Relaxed surfaces of Pd3Te2 (R32)

Miller indices refer to the conventional cell with roughly a = 6.7 Å, c = 8.3 Å. A slab's termination, or an adsorbate's site, needn't be the most stable one. Unless it was free, the lattice is the bulk crystal's, which may come from another functional.

A (10-11) slab (6 Pd and 4 Te atoms), relaxed in r2SCAN:
10
Lattice="4.7587 0 0 0.1004 4.7576 0 0 0 21.5203" pbc="T T F"
Te 3.591 1.157 7.082
Pd 1.207 2.262 7.388
Pd 3.649 3.536 8.368
Pd 2.552 1.18 9.593
Te 1.289 3.617 9.62
Te 3.844 1.007 11.9
Pd 1.434 2.321 11.927
Pd 3.813 3.368 13.153
Pd 2.488 0.954 14.132
Te 1.433 3.361 14.438

A (10-11) slab with H added as an adsorbate (1 H, 12 Pd and 8 Te atoms), relaxed in r2SCAN with the first 10 atoms held:
21
Lattice="-4.6583 4.7576 0 -4.8591 -4.7576 0 0 0 21.5203" pbc="T T F"
Te -5.927 1.157 5.832
Te -1.168 1.157 5.832
Pd -3.652 -2.496 6.138
Pd -3.552 2.262 6.138
Pd -5.969 -1.222 7.118
Pd -5.869 3.536 7.118
Pd -6.966 1.18 8.343
Pd -2.207 1.18 8.343
Te -8.329 -1.141 8.37
Te -3.57 -1.141 8.37
Te -5.664 0.992 10.61
Te -5.776 -3.747 10.658
Pd -3.424 -2.464 10.704
Pd -3.304 2.307 10.683
Pd -5.709 3.329 11.866
Pd -5.754 -1.426 12.061
Pd -6.988 0.859 12.912
Pd -2.265 0.9 12.899
Te -3.414 3.262 13.21
Te -3.336 -1.491 13.254
H -5.758 -0.223 13.317

A (10-11) slab with H added as an adsorbate (1 H, 12 Pd and 8 Te atoms), relaxed in r2SCAN with the first 10 atoms held:
21
Lattice="-4.6583 4.7576 0 -4.8591 -4.7576 0 0 0 21.5203" pbc="T T F"
Te -5.927 1.157 5.832
Te -1.168 1.157 5.832
Pd -3.652 -2.496 6.138
Pd -3.552 2.262 6.138
Pd -5.969 -1.222 7.118
Pd -5.869 3.536 7.118
Pd -6.966 1.18 8.343
Pd -2.207 1.18 8.343
Te -8.329 -1.141 8.37
Te -3.57 -1.141 8.37
Te -5.785 -3.746 10.652
Pd -3.439 -2.416 10.686
Te -5.716 0.994 10.671
Pd -3.331 2.288 10.695
Pd -5.837 -1.37 11.92
Pd -5.697 3.345 11.911
Pd -2.156 0.951 12.93
Pd -7.189 0.945 13.028
Te -3.429 -1.339 13.159
Te -3.351 3.287 13.215
H -7.891 0.992 14.428

A (10-11) slab with CO added as an adsorbate (1 C, 1 O, 12 Pd and 8 Te atoms), relaxed in r2SCAN with the first 10 atoms held:
22
Lattice="-4.6583 4.7576 0 -4.8591 -4.7576 0 0 0 21.5203" pbc="T T F"
Te -5.927 1.157 5.832
Te -1.168 1.157 5.832
Pd -3.652 -2.496 6.138
Pd -3.552 2.262 6.138
Pd -5.969 -1.222 7.118
Pd -5.869 3.536 7.118
Pd -6.966 1.18 8.343
Pd -2.207 1.18 8.343
Te -8.329 -1.141 8.37
Te -3.57 -1.141 8.37
Te -5.644 1.039 10.63
Te -5.798 -3.73 10.658
Pd -3.426 -2.432 10.657
Pd -3.283 2.314 10.744
Pd -5.775 -1.337 11.898
Pd -5.708 3.404 11.881
Pd -6.985 1.01 12.864
Te -8.188 -1.282 13.144
Pd -2.064 1.055 13.116
Te -3.414 -1.382 13.156
C -1.439 1.004 14.96
O -0.996 0.965 16.007
